Relaxed point defects in CdZn3S4 (P-43m)

Each is one defect in a periodic cell, named by the atoms that it adds and removes. Nearby atoms may have rearranged, and its site needn't be the most stable one. Unless it was free, the lattice is the bulk crystal's, which may come from another functional.

One interstitial Al atom (AlCd6S24Zn18, charge -1), relaxed in r2SCAN:
49
Lattice="-5.5112 -5.5112 5.5112 -5.5112 5.5112 5.5112 -5.5112 0 -11.0225" pbc="T T T"
S -6.934 1.39 -7.132
S -9.578 4.07 -6.93
Cd -5.383 0.094 -5.668
Zn -8.337 2.529 -5.661
Zn -8.235 -2.648 -5.598
S -6.928 -1.26 -4.172
S -9.643 1.356 -4.124
S -9.635 -3.74 -3.971
Zn -5.262 -2.388 -2.888
Zn -2.465 0.06 -2.76
Zn -5.263 2.508 -2.77
Zn -11.143 2.59 -2.825
Zn -8.316 0.015 -2.708
Zn -11.106 -2.482 -2.636
Zn -7.693 4.299 -2.383
S -12.673 1.418 -1.576
S -3.866 -1.236 -1.449
S -6.91 1.421 -1.423
S -9.743 3.742 -1.4
S -6.794 -3.155 -1.292
S -9.814 -1.104 -1.278
Cd -5.501 -0.045 0.024
Zn -8.455 -2.351 0.112
Cd -16.391 0.043 0.133
Zn -8.219 2.69 0.099
Cd -11.577 0.281 0.458
S -12.241 -2.114 1.2
S -9.319 -4.152 1.341
S -4.056 1.464 1.425
S -6.842 4.068 1.415
S -9.52 1.477 1.54
S -6.962 -1.315 1.581
Al -13.079 1.174 2.46
Zn -2.741 -0.031 2.633
Zn -5.477 -2.784 2.657
Zn -5.48 2.769 2.763
Zn -8.265 0.069 2.885
S -4.073 -1.415 3.953
S -6.81 -4.012 4.143
S -9.564 -1.478 4.054
S -6.93 1.508 4.107
Cd -11.567 -0.056 4.914
Cd -5.555 -0.086 5.444
Zn -8.261 -2.738 5.503
Zn -8.326 2.743 5.511
S -9.792 1.374 6.708
S -7.059 -1.37 6.948
S -6.936 4.04 6.892
Zn -8.492 0.062 8.115

One interstitial Al atom (AlCd6S24Zn18, charge -3), relaxed in r2SCAN:
49
Lattice="-5.5112 -5.5112 5.5112 -5.5112 5.5112 5.5112 -5.5112 0 -11.0225" pbc="T T T"
S -6.81 1.391 -7.199
Zn -8.117 -2.495 -5.717
Cd -5.238 0.07 -5.742
Zn -8.254 2.534 -5.739
S -9.682 -3.232 -4.151
S -6.836 -1.176 -4.191
S -9.602 1.357 -4.156
Zn -5.289 -2.443 -2.878
Zn -11.198 2.54 -2.87
Zn -5.27 2.471 -2.77
Zn -8.305 -0.007 -2.718
Zn -2.363 0.083 -2.722
Zn -8.282 4.363 -2.735
Zn -11.141 -2.306 -2.621
S -12.71 1.381 -1.605
S -3.833 -1.271 -1.48
S -6.893 -3.224 -1.383
S -6.87 1.345 -1.404
S -9.811 -1.024 -1.213
S -9.835 3.443 -1.196
Cd -5.447 -0.116 0.037
Zn -8.427 -2.345 0.106
Zn -8.13 2.584 0.169
Cd -11.655 0.364 0.583
Cd -15.517 -0.345 0.956
S -12.22 -2.134 1.223
S -9.271 -4.161 1.348
S -4.025 1.476 1.377
S -6.784 4.084 1.376
S -6.946 -1.335 1.604
S -9.488 1.426 1.618
Al -13.387 1.21 2.336
Zn -2.641 0.009 2.511
Zn -5.472 -2.839 2.703
Zn -5.465 2.753 2.749
Zn -8.275 0.012 2.95
S -4.011 -1.324 3.832
S -9.622 -1.501 4.082
S -6.895 1.471 4.114
S -4.089 4.056 4.088
S -6.676 -4.102 4.223
Cd -11.991 -0.335 4.509
Zn -8.184 -2.799 5.407
Cd -5.495 -0.142 5.449
Zn -8.296 2.726 5.524
S -9.822 1.41 6.667
S -6.855 4.058 6.811
S -7.137 -1.313 6.915
Zn -8.602 0.087 8.099

One interstitial Al atom (AlCd6S24Zn18, charge -2, atomic moments summing to 0.4 μB), relaxed in r2SCAN:
49
Lattice="-5.5112 -5.5112 5.5112 -5.5112 5.5112 5.5112 -5.5112 0 -11.0225" pbc="T T T"
S -6.813 1.395 -7.195
Zn -8.281 2.52 -5.756
Zn -8.169 -2.429 -5.728
Cd -5.252 0.082 -5.723
S -6.836 -1.191 -4.197
S -12.35 4.029 -4.167
S -9.664 -3.259 -4.149
S -9.613 1.367 -4.142
Zn -5.28 -2.377 -2.85
Zn -11.204 2.52 -2.803
Zn -5.256 2.479 -2.75
Zn -8.22 4.37 -2.779
Zn -8.287 0.012 -2.744
Zn -2.362 0.09 -2.714
Zn -11.151 -2.319 -2.64
S -3.832 -1.252 -1.457
S -12.715 1.38 -1.484
S -6.862 -3.248 -1.388
S -6.883 1.355 -1.411
S -9.774 3.517 -1.257
S -9.771 -1.064 -1.248
Cd -5.452 -0.085 0.046
Zn -8.404 -2.376 0.107
Zn -8.192 2.555 0.164
Cd -11.518 0.193 0.443
Cd -15.529 -0.363 0.91
S -12.224 -2.136 1.218
S -9.278 -4.159 1.36
S -4.012 1.489 1.374
S -6.841 4.059 1.358
S -6.957 -1.328 1.59
S -9.603 1.42 1.615
Al -13.448 1.2 2.418
Zn -2.638 0.014 2.509
Zn -5.481 -2.835 2.707
Zn -5.474 2.753 2.72
Zn -8.299 0.018 2.926
S -4.033 -1.298 3.831
S -9.608 -1.497 4.085
S -6.929 1.491 4.076
S -4.095 4.045 4.077
S -6.665 -4.104 4.231
Cd -11.94 -0.352 4.534
Zn -8.164 -2.791 5.414
Cd -5.525 -0.09 5.43
Zn -8.29 2.73 5.532
S -9.794 1.412 6.703
S -7.119 -1.292 6.921
Zn -8.583 0.085 8.132

One interstitial Al atom (AlCd6S24Zn18, atomic moments summing to 0.5 μB), relaxed in r2SCAN:
49
Lattice="-5.5112 -5.5112 5.5112 -5.5112 5.5112 5.5112 -5.5112 0 -11.0225" pbc="T T T"
S -6.879 1.363 -7.146
S -9.565 4.059 -6.932
Zn -8.194 -2.535 -5.705
Zn -8.302 2.5 -5.705
Cd -5.379 0.06 -5.628
Cd -10.857 -5.427 -5.419
S -9.711 -3.531 -4.188
S -6.904 -1.318 -4.12
S -9.601 1.362 -4.123
S -12.359 4.055 -4.129
Zn -5.315 -2.504 -2.81
Zn -2.522 0.02 -2.765
Zn -11.103 2.576 -2.813
Zn -8.182 4.39 -2.842
Zn -8.3 -0.008 -2.724
Zn -5.321 2.476 -2.725
Zn -11.124 -2.468 -2.646
S -12.599 1.411 -1.514
S -3.895 -1.306 -1.441
S -6.904 1.362 -1.415
S -6.839 -3.53 -1.319
S -9.739 -1.187 -1.299
S -9.706 3.675 -1.306
Cd -5.468 -0.058 0.042
Zn -8.397 -2.474 0.082
Zn -8.191 2.592 0.097
Cd -11.439 0.177 0.4
S -12.221 -2.13 1.203
S -9.36 -4.16 1.387
S -4.047 1.485 1.397
S -6.866 4.058 1.368
S -6.956 -1.366 1.535
S -9.544 1.44 1.557
Al -13.326 1.166 2.297
Zn -2.697 0.006 2.564
Zn -5.483 -2.73 2.719
Zn -5.472 2.772 2.738
Zn -8.25 0.03 2.843
S -4.045 -1.322 3.901
S -9.616 -1.462 4.034
S -6.847 -4.023 4.105
S -6.916 1.485 4.06
Cd -11.115 0.081 5.337
Zn -8.271 -2.731 5.471
Cd -5.534 -0.064 5.452
Zn -8.207 2.785 5.484
S -9.63 1.49 6.844
S -7.063 -1.358 6.924
Zn -8.406 0.035 8.192

One interstitial Al atom (AlCd6S24Zn18, charge +2, atomic moments summing to 0.5 μB), loosely relaxed in r2SCAN:
49
Lattice="-5.5112 -5.5112 5.5112 -5.5112 5.5112 5.5112 -5.5112 0 -11.0225" pbc="T T T"
S -7.025 1.415 -6.964
Zn -8.295 -2.758 -5.753
Cd -5.455 0.069 -5.602
Zn -8.321 2.749 -5.55
S -9.594 -4.092 -4.081
S -6.963 -1.456 -4.084
S -9.63 1.468 -4.106
Zn -11.261 -2.762 -2.795
Al -8.276 -2.777 -2.776
Zn -8.282 0.204 -2.778
Zn -11.069 2.752 -2.794
Zn -2.743 -0.004 -2.74
Zn -5.512 2.76 -2.737
S -6.973 -4.085 -1.452
S -9.593 -1.46 -1.462
S -12.473 1.407 -1.502
S -4.041 -1.425 -1.409
S -6.949 1.467 -1.429
S -9.617 3.985 -1.431
Cd -5.51 0.006 0.005
Zn -8.247 2.756 0.019
Cd -11.097 0.055 0.055
Zn -8.275 -2.749 0.209
S -12.468 -1.519 1.406
S -9.541 1.409 1.422
S -4.085 1.46 1.431
S -9.611 -4.092 1.481
S -6.94 -1.415 1.472
S -1.481 -1.447 1.452
S -6.985 4.062 1.46
Zn -5.534 -2.794 2.735
Zn -13.795 -0.235 2.749
Zn -2.81 0.001 2.703
Zn -5.535 2.735 2.742
Zn -8.252 0.006 2.792
Zn -10.808 2.747 2.761
S -9.579 -1.448 4.037
S -4.125 -1.426 4.012
S -4.074 4.048 4.027
S -6.973 -4.061 4.052
S -6.975 1.461 4.066
Cd -5.606 5.409 5.41
Zn -8.308 -2.783 5.477
Cd -5.548 0.001 5.478
Zn -8.27 2.727 5.528
Cd -10.96 -0.096 5.582
S -7.018 -1.427 6.896
S -9.596 1.444 6.953
Zn -8.318 -0.014 8.233

One interstitial C atom (CCd6S24Zn18, charge +2), loosely relaxed in r2SCAN:
49
Lattice="-5.5112 -5.5112 5.5112 -5.5112 5.5112 5.5112 -5.5112 0 -11.0225" pbc="T T T"
S -7.009 -1.436 -9.497
S -6.999 1.482 -6.924
Zn -7.921 -2.306 -5.901
Cd -5.519 0.085 -5.467
Zn -8.287 2.772 -5.476
S -9.564 1.462 -4.069
S -6.975 -1.422 -4.046
C -10.043 -3.745 -3.831
Zn -2.798 0.044 -2.775
Zn -10.948 2.791 -2.808
Zn -11.189 -2.613 -2.682
Zn -8.284 0.047 -2.728
Zn -5.459 2.732 -2.691
S -9.593 -1.429 -1.459
S -12.407 1.485 -1.479
S -6.971 -4.014 -1.434
S -15.07 -1.417 -1.445
S -4.07 -1.409 -1.439
S -6.981 1.486 -1.43
S -9.614 4.058 -1.357
Zn -8.285 -2.699 0.028
Cd -10.976 0.032 0.024
Cd -5.535 0.021 -0.007
Zn -8.261 2.743 0.079
S -14.573 0.891 0.905
S -9.574 -4.016 1.447
S -4.101 1.502 1.417
S -12.412 -1.468 1.461
S -6.975 -1.396 1.453
S -9.577 1.457 1.487
S -6.967 4.114 1.468
Zn -5.542 -2.713 2.727
Zn -2.81 0.12 2.727
Zn -5.531 2.767 2.728
Zn -8.258 0.029 2.789
Zn -10.993 2.772 2.756
Zn -13.411 -0.356 3.187
S -4.12 -1.343 4.024
S -7.011 -3.967 4.051
S -9.596 -1.389 4.083
S -6.967 1.505 4.08
Cd -5.959 5.18 5.15
Zn -8.319 -2.688 5.527
Cd -5.553 0.06 5.534
Zn -8.318 2.758 5.523
Cd -11.014 0.041 5.555
S -7.028 -1.355 6.961
S -9.604 1.5 6.989
Zn -8.303 0.083 8.259

One interstitial C atom (CCd6S24Zn18, charge +4), relaxed in r2SCAN:
49
Lattice="-5.5112 -5.5112 5.5112 -5.5112 5.5112 5.5112 -5.5112 0 -11.0225" pbc="T T T"
S -6.947 1.399 -6.973
Zn -8.473 2.588 -5.762
Zn -8.297 -2.354 -5.6
Cd -5.512 0.053 -5.431
S -9.217 -4.322 -4.296
S -6.922 -1.46 -4.061
S -9.518 1.444 -4.079
S -12.498 4.017 -3.998
Zn -10.671 3.101 -3.08
Zn -8.168 0.022 -2.8
Zn -2.72 -0.024 -2.74
Zn -11.38 -2.416 -2.456
Zn -5.142 2.453 -2.399
S -9.461 -1.594 -1.609
S -4.057 -1.44 -1.456
S -6.958 1.483 -1.478
S -6.874 -4.032 -1.399
S -9.609 4.022 -1.325
S -12.772 1.105 -0.996
Cd -10.513 -0.094 -0.033
Cd -5.516 -0.036 -0.016
Zn -8.18 -2.772 0.051
Zn -8.188 2.738 0.061
C -13.431 0.401 0.422
S -12.765 -1.019 1.128
S -9.52 -4.062 1.443
S -6.959 -1.424 1.444
S -4.08 1.447 1.397
S -6.953 4.094 1.429
S -9.519 1.457 1.485
Zn -5.621 2.658 2.643
Zn -5.551 -2.746 2.742
Zn -2.809 0.044 2.691
Zn -8.219 -0.019 2.78
Zn -10.97 2.751 2.758
Zn -13.75 -0.025 3.198
S -4.144 -1.344 4
S -4.219 3.975 3.978
S -6.969 -4.02 4.069
S -9.538 -1.396 4.117
S -6.988 1.454 4.06
Cd -5.723 5.373 5.373
Zn -8.273 -2.764 5.531
Cd -5.553 0.074 5.498
Zn -8.289 2.734 5.473
Cd -10.974 0.016 5.582
S -6.979 -1.385 6.933
S -9.557 1.51 7.006
Zn -8.53 -0.168 8.11

One interstitial C atom (CCd6S24Zn18, atomic moments summing to 1.2 μB), loosely relaxed in r2SCAN:
49
Lattice="-5.5112 -5.5112 5.5112 -5.5112 5.5112 5.5112 -5.5112 0 -11.0225" pbc="T T T"
S -6.967 1.379 -7.125
Zn -8.29 2.78 -5.806
Zn -8.275 -2.731 -5.56
Cd -5.598 0.079 -5.499
S -9.526 1.55 -4.153
S -9.568 -4.065 -4.111
S -12.42 -1.39 -4.075
S -6.992 -1.435 -4.099
Zn -11.028 2.812 -2.857
Zn -5.566 -2.757 -2.793
Zn -11.016 -2.749 -2.802
Zn -8.284 0.05 -2.837
Zn -2.78 0.025 -2.783
Zn -5.362 2.649 -2.474
S -12.518 1.533 -1.57
S -9.552 -1.431 -1.524
S -4.108 -1.433 -1.511
S -7.01 1.412 -1.408
S -9.678 4.099 -1.423
S -6.998 -3.918 -1.323
Cd -11.09 0.017 -0.22
Cd -5.541 -0.053 -0.004
Zn -8.36 2.749 -0.016
Zn -8.324 -2.631 0.076
C -12.57 -1.492 0.571
S -9.681 1.414 1.393
S -4.096 1.441 1.398
S -7.047 4.081 1.379
S -9.632 -4.012 1.466
S -6.993 -1.398 1.508
S -12.236 -1.16 2.169
Zn -5.603 2.75 2.644
Zn -2.797 -0.049 2.662
Zn -5.535 -2.746 2.758
Zn -8.341 0.043 2.754
Zn -13.946 0.216 2.994
S -6.968 -4.067 4.049
S -4.096 -1.424 4.045
S -7.001 1.472 4.022
S -9.487 -1.417 4.203
Zn -8.307 2.782 5.445
Cd -11.065 0.025 5.509
Cd -5.502 0.078 5.478
Zn -8.189 -2.764 5.574
S -9.613 1.503 6.911
S -6.977 4.077 6.856
Zn -8.304 0.035 8.187
S -9.68 -1.425 9.384
Cd -10.99 -0.016 10.962

One interstitial C atom (CCd6S24Zn18, charge -2), loosely relaxed in r2SCAN:
49
Lattice="-5.5112 -5.5112 5.5112 -5.5112 5.5112 5.5112 -5.5112 0 -11.0225" pbc="T T T"
S -9.515 -1.372 -6.989
S -6.871 1.428 -7.048
Cd -5.139 0.154 -5.663
Zn -8.165 -2.654 -5.551
Zn -8.256 2.662 -5.646
S -9.581 -4.021 -4.277
S -6.839 -1.313 -4.192
S -9.586 1.401 -4.18
S -12.439 -1.446 -4.088
Zn -11.206 2.547 -2.897
Zn -10.894 -2.764 -2.791
Zn -8.233 -0.014 -2.848
Zn -2.79 0.034 -2.832
Zn -5.862 -2.791 -2.551
S -9.82 3.725 -1.579
S -9.514 -1.416 -1.482
S -4.085 -1.395 -1.489
S -7.006 1.474 -1.452
S -12.53 1.344 -1.437
S -8.092 -4.901 -1.26
C -6.816 -3.646 -1.082
Cd -10.922 0.027 -0.019
Cd -5.505 0.041 -0.047
Zn -8.343 2.806 -0.007
Zn -7.93 -2.54 0.085
S -12.454 -1.542 1.264
S -1.448 -1.406 1.382
S -4.071 1.503 1.421
S -6.941 4.15 1.362
S -9.537 -3.856 1.547
S -9.669 1.536 1.505
S -6.897 -1.183 1.65
Zn -14.056 -0.361 2.368
Zn -2.728 0.056 2.691
Zn -5.605 2.806 2.671
Zn -11.062 -2.695 2.815
Zn -5.488 -2.677 2.77
Zn -8.394 0.138 2.837
S -6.993 -3.988 4.016
S -4.104 4.023 4.02
S -9.664 -1.333 4.149
S -6.997 1.542 4.094
Cd -5.556 -5.479 5.385
Cd -5.558 -0.005 5.418
Cd -11.04 0.412 5.406
Zn -8.301 -2.681 5.481
Zn -8.343 2.841 5.501
S -9.493 1.523 7.067
Zn -8.283 -0.062 8.255

One interstitial C atom (CCd6S24Zn18, charge -1, atomic moments summing to 0.6 μB), loosely relaxed in r2SCAN:
49
Lattice="-5.5112 -5.5112 5.5112 -5.5112 5.5112 5.5112 -5.5112 0 -11.0225" pbc="T T T"
S -9.52 -1.386 -6.968
S -6.883 1.414 -7.036
Zn -8.276 2.661 -5.66
Cd -5.297 0.063 -5.568
Zn -8.204 -2.699 -5.527
S -9.598 -4.058 -4.213
S -9.585 1.413 -4.158
S -6.877 -1.389 -4.126
Zn -11.172 2.598 -2.874
Zn -10.937 -2.75 -2.777
Zn -8.246 -0.008 -2.829
Zn -2.778 0.077 -2.821
Zn -5.659 -2.777 -2.575
S -9.776 3.831 -1.572
S -9.503 -1.434 -1.469
S -4.05 -1.347 -1.481
S -12.539 1.375 -1.464
S -6.998 1.481 -1.468
C -6.775 -3.534 -1.135
Cd -10.953 0.022 -0.056
Cd -5.511 0.058 -0.039
Zn -8.339 2.789 -0.024
Zn -7.961 -2.533 0.115
S -12.436 -1.565 1.238
S -1.46 -1.416 1.39
S -4.067 1.507 1.424
S -6.977 4.117 1.395
S -9.539 -3.896 1.469
S -9.662 1.52 1.473
S -6.904 -1.183 1.642
Zn -13.998 -0.365 2.345
Zn -2.738 0.043 2.697
Zn -5.581 2.794 2.693
Zn -11.044 -2.722 2.769
Zn -5.493 -2.66 2.779
Zn -8.382 0.141 2.834
S -6.99 -3.971 4.022
S -4.107 4.049 4.018
S -9.679 -1.336 4.111
S -6.996 1.538 4.091
S -13.415 0.673 4.205
Cd -5.574 -5.484 5.4
Cd -5.553 0.001 5.435
Zn -8.306 -2.673 5.483
Cd -11.115 0.26 5.457
Zn -8.33 2.844 5.49
S -6.944 -1.433 6.941
S -9.58 1.517 6.984
Zn -8.314 -0.027 8.227

One interstitial C atom (CCd6S24Zn18, charge +1, atomic moments summing to 0.6 μB), loosely relaxed in r2SCAN:
49
Lattice="-5.5112 -5.5112 5.5112 -5.5112 5.5112 5.5112 -5.5112 0 -11.0225" pbc="T T T"
S -6.884 1.525 -7.033
Zn -8.346 -2.467 -5.557
Cd -5.548 0.059 -5.516
Zn -8.226 2.743 -5.523
C -9.706 -3.355 -4.185
S -9.568 1.492 -4.065
S -6.979 -1.38 -4.026
Zn -5.523 -2.737 -2.761
Zn -11.001 -2.553 -2.831
Zn -2.776 0.023 -2.761
Zn -13.798 0.111 -2.722
Zn -8.274 0.075 -2.712
Zn -11.031 2.749 -2.745
Zn -5.435 2.709 -2.695
S -6.994 -4.048 -1.444
S -9.585 -1.367 -1.415
S -4.08 -1.426 -1.446
S -6.958 1.487 -1.403
S -12.534 1.558 -1.392
S -9.616 3.998 -1.333
Zn -8.306 -2.717 0.012
Cd -5.52 0.006 0.004
Cd -11.084 0.069 0.005
Zn -8.262 2.725 0.101
S -14.759 0.629 1.181
S -9.568 -4.063 1.442
S -6.994 -1.407 1.438
S -4.069 1.484 1.408
S -12.37 -1.528 1.469
S -1.488 -1.449 1.486
S -9.608 1.442 1.486
S -6.954 4.097 1.47
Zn -5.537 -2.675 2.734
Zn -2.738 0.116 2.724
Zn -5.509 2.748 2.72
Zn -8.274 0.026 2.777
Zn -13.492 -0.368 3.114
S -4.121 -1.284 3.985
S -6.99 -3.976 4.054
S -9.581 -1.403 4.086
S -6.983 1.509 4.055
Cd -5.836 5.235 5.202
Zn -8.287 -2.68 5.539
Cd -11.017 0.035 5.542
Cd -5.548 0.088 5.514
Zn -8.319 2.758 5.518
S -7.019 -1.318 6.955
S -9.618 1.501 6.985
S -9.538 -1.468 9.538

One interstitial C atom (CCd12S48Zn36, charge +3, atomic moments summing to 0.5 μB), loosely relaxed in r2SCAN:
97
Lattice="5.5112 11.0225 5.5112 5.5112 5.5112 -11.0225 -5.5112 11.0225 -5.5112" pbc="T T T"
Zn 2.735 16.516 -13.407
S 1.395 15.037 -12.372
S 4.08 18.025 -12.403
S 4.024 23.48 -12.449
Cd 5.496 11.109 -11.018
Zn 2.817 13.788 -10.987
Cd 5.501 22.055 -11.012
Cd -0.012 16.553 -10.93
Cd 5.525 16.559 -10.944
Zn 2.75 19.308 -10.937
S 4.062 9.607 -9.622
S 1.491 12.418 -9.599
S 6.954 12.503 -9.568
S 4.067 20.618 -9.551
S 6.965 23.513 -9.565
S -1.441 15.017 -9.503
S 4.068 15.098 -9.538
S 1.452 17.99 -9.524
S 6.968 18.01 -9.543
Zn 0.399 14.088 -8.524
Zn 2.806 11.052 -8.256
Zn 8.242 11.072 -8.257
Zn 8.248 16.536 -8.259
Zn 5.531 19.329 -8.251
Zn 5.493 24.792 -8.279
Zn 5.528 13.806 -8.232
Zn 2.822 16.595 -8.223
Zn 2.749 22.04 -8.247
Zn 5.19 8.588 -7.95
S 1.52 9.496 -7.036
S 6.972 9.55 -6.965
S 9.554 18.019 -6.966
S 4.069 23.495 -6.963
S 4.063 6.914 -6.931
S 4.087 12.473 -6.939
S 1.529 15.128 -6.878
S 6.966 15.095 -6.942
S 4.1 18.021 -6.932
S 1.448 20.613 -6.929
S 6.977 20.639 -6.949
S -1.746 12.158 -6.555
Cd 10.893 16.464 -5.6
Zn 2.807 8.276 -5.482
Cd 0.433 11.016 -5.524
Cd 5.56 11.057 -5.479
Zn 2.861 13.799 -5.458
Zn 8.246 13.78 -5.495
Zn -2.786 14.153 -5.526
Cd 5.523 16.544 -5.504
Cd 0.01 16.591 -5.519
Zn 2.745 19.287 -5.507
Zn 8.223 19.284 -5.52
Cd 5.475 22.037 -5.527
Zn 2.767 24.767 -5.528
C -2.396 11.446 -5.094
S -1.754 9.98 -4.382
S -3.749 12.233 -4.31
S 1.492 6.926 -4.107
S 4.089 9.592 -4.064
S 1.457 17.978 -4.058
S 6.965 17.992 -4.052
S 4.061 20.598 -4.056
S 1.51 12.539 -3.988
S 6.973 12.485 -4.028
S -1.422 15.148 -4.03
S 4.107 15.111 -4.022
S 9.561 15.087 -4.04
Zn 2.743 16.522 -2.753
Zn 8.229 16.523 -2.767
Zn -0.097 19.209 -2.822
Zn 5.467 19.252 -2.785
Zn 2.626 21.911 -2.818
Zn 2.824 5.54 -2.745
Zn 5.527 8.306 -2.721
Zn 2.855 11.058 -2.727
Zn 0.003 13.813 -2.718
Zn 5.54 13.795 -2.72
Zn 0.382 8.004 -2.462
S 1.395 4.15 -1.506
S -1.443 7.035 -1.519
S 1.31 20.53 -1.521
S 4.061 6.998 -1.436
S 1.492 9.65 -1.413
S 4.096 12.501 -1.414
S 1.445 15.097 -1.429
S 6.983 15.102 -1.409
S 4.047 17.989 -1.446
Zn 2.598 19.22 -0.135
Zn 2.78 8.302 0.041
Cd 5.527 11.043 0.028
Zn 2.742 13.774 0.005
Cd 5.472 16.517 -0.017
S 4.056 9.603 1.45
S 4.062 15.083 1.445
S 6.991 12.487 1.48
Zn 5.489 13.766 2.733
Zn 2.759 16.522 2.721

One interstitial Co atom (Cd6CoS24Zn18, charge +3, atomic moments summing to 3.5 μB), relaxed in r2SCAN:
49
Lattice="-5.5112 -5.5112 5.5112 -5.5112 5.5112 5.5112 -5.5112 0 -11.0225" pbc="T T T"
S -6.953 1.408 -6.982
Zn -8.261 -2.571 -5.514
Cd -5.502 0.007 -5.49
Zn -8.265 2.59 -5.511
S -9.505 -4.156 -4.149
S -6.922 -1.445 -4.054
S -9.586 1.408 -4.047
S -12.528 3.998 -4.003
Zn -10.908 2.859 -2.853
Zn -8.218 -0.006 -2.761
Zn -2.79 0.002 -2.754
Zn -11.138 -2.656 -2.667
Zn -5.352 2.628 -2.626
S -9.517 -1.517 -1.515
S -6.958 1.474 -1.47
S -6.917 -4.05 -1.443
S -15.009 -1.358 -1.354
S -4.07 -1.429 -1.442
S -12.528 1.358 -1.363
S -9.584 4.054 -1.415
Zn -8.213 -2.768 0.015
Co -13.774 0.005 -0.003
Cd -10.748 -0.021 -0.006
Cd -5.508 0.012 -0.007
Cd -0.268 -0.014 0.004
Zn -8.23 2.766 0.01
S -9.562 -4.054 1.415
S -12.533 -1.367 1.358
S -6.949 -1.428 1.43
S -6.969 4.107 1.443
S -9.521 1.48 1.471
S -4.069 1.479 1.467
Zn -5.691 2.622 2.608
Zn -5.547 -2.748 2.737
Zn -8.229 -0.002 2.747
Zn -2.809 -0.006 2.757
Zn -10.987 2.76 2.763
Zn -13.756 0.002 2.938
S -7.01 -4.028 4.033
S -4.095 -1.451 4.05
S -9.565 -1.41 4.055
S -6.972 1.455 4.093
Zn -8.306 -2.746 5.491
Cd -11.015 -0.005 5.508
Cd -5.516 0.003 5.481
Zn -8.32 2.748 5.489
S -6.951 -1.458 6.919
S -9.608 1.463 6.952
Zn -8.274 0.008 8.084

One interstitial Co atom (Cd6CoS24Zn18, charge +1, atomic moments summing to 1.9 μB), relaxed in r2SCAN:
49
Lattice="-5.5112 -5.5112 5.5112 -5.5112 5.5112 5.5112 -5.5112 0 -11.0225" pbc="T T T"
S -6.96 -1.426 -9.563
S -6.969 1.425 -6.941
Zn -8.287 -2.756 -5.624
Cd -11.021 -0.021 -5.501
Cd -5.486 0.001 -5.522
Zn -8.278 2.759 -5.531
S -9.583 -4.025 -4.069
S -7.01 -1.459 -4.069
S -9.6 1.479 -4.088
Zn -11.133 -2.748 -2.771
Zn -13.766 0.018 -2.75
Zn -8.287 0.099 -2.78
Zn -11.034 2.767 -2.77
Zn -2.739 0.01 -2.734
Zn -5.521 2.753 -2.74
Co -8.046 -2.999 -2.508
S -9.589 -1.446 -1.497
S -4.052 -1.437 -1.437
S -12.435 1.433 -1.448
S -6.955 1.446 -1.441
S -9.583 4.045 -1.439
Cd -11.028 0.007 0.039
Cd -5.51 -0.008 0.004
Zn -8.243 2.76 -0.002
Zn -8.274 -2.771 0.089
S -12.465 -1.472 1.431
S -6.967 -1.436 1.45
S -9.55 1.441 1.432
S -4.076 1.452 1.441
S -9.597 -4.084 1.473
S -6.97 4.029 1.497
Zn -5.525 -2.746 2.749
Zn -2.772 0.019 2.739
Zn -13.766 -0.085 2.76
Zn -8.254 0.013 2.773
Zn -10.935 2.741 2.767
Zn -5.513 2.716 2.791
S -9.541 -1.483 4.04
S -4.081 -1.426 4.034
S -6.927 -4.074 4.067
S -6.963 1.434 4.092
S -12.304 1.287 4.223
Zn -8.258 -2.798 5.497
Zn -8.248 2.767 5.513
Cd -5.515 5.463 5.492
Cd -10.828 -0.195 5.705
S -7 -1.439 6.937
S -9.547 1.483 6.985
S -9.561 -1.442 9.56

One interstitial Co atom (Cd6CoS24Zn18, charge -1), loosely relaxed in r2SCAN:
49
Lattice="-5.5112 -5.5112 5.5112 -5.5112 5.5112 5.5112 -5.5112 0 -11.0225" pbc="T T T"
S -6.884 1.396 -7.059
Zn -8.199 -2.735 -5.63
Zn -8.232 2.6 -5.605
Cd -5.518 -0.024 -5.506
S -9.697 -3.837 -4.213
S -9.569 1.377 -4.116
S -7.018 -1.398 -4.007
Co -7.793 -3.666 -3.237
Zn -2.646 0 -2.807
Zn -5.417 2.609 -2.791
Zn -11.004 2.667 -2.83
Zn -10.966 -2.608 -2.694
Zn -8.367 -0.025 -2.647
S -12.474 1.415 -1.578
S -15.032 -1.494 -1.483
S -3.961 -1.412 -1.498
S -6.902 1.387 -1.447
S -9.628 3.916 -1.395
S -6.816 -3.84 -1.334
S -9.763 -1.25 -1.259
Zn -8.339 -2.618 -0.054
Cd -5.476 -0.083 -0.024
Cd -16.439 -0.032 -0.024
Zn -8.188 2.682 -0.015
Cd -11.647 0.465 0.622
S -9.479 -4.124 1.382
S -12.45 -1.766 1.424
S -9.449 1.424 1.446
S -4.035 1.429 1.378
S -6.882 4.039 1.397
S -6.927 -1.455 1.46
Zn -5.46 -2.773 2.712
Zn -2.694 0.001 2.652
Zn -5.46 2.726 2.716
Zn -10.909 2.775 2.687
Zn -13.795 -0.308 2.777
Zn -8.204 -0.018 2.755
S -6.881 -4.082 4.035
S -9.538 -1.495 4.009
S -4.008 -1.414 3.954
S -6.895 1.43 4.051
Cd -11.002 -0.033 5.405
Zn -8.222 -2.787 5.458
Cd -5.479 -0.087 5.472
Zn -8.229 2.742 5.459
S -6.976 -1.457 6.912
S -9.567 1.432 6.882
S -6.901 4.036 6.895
Zn -8.276 -0.017 8.186
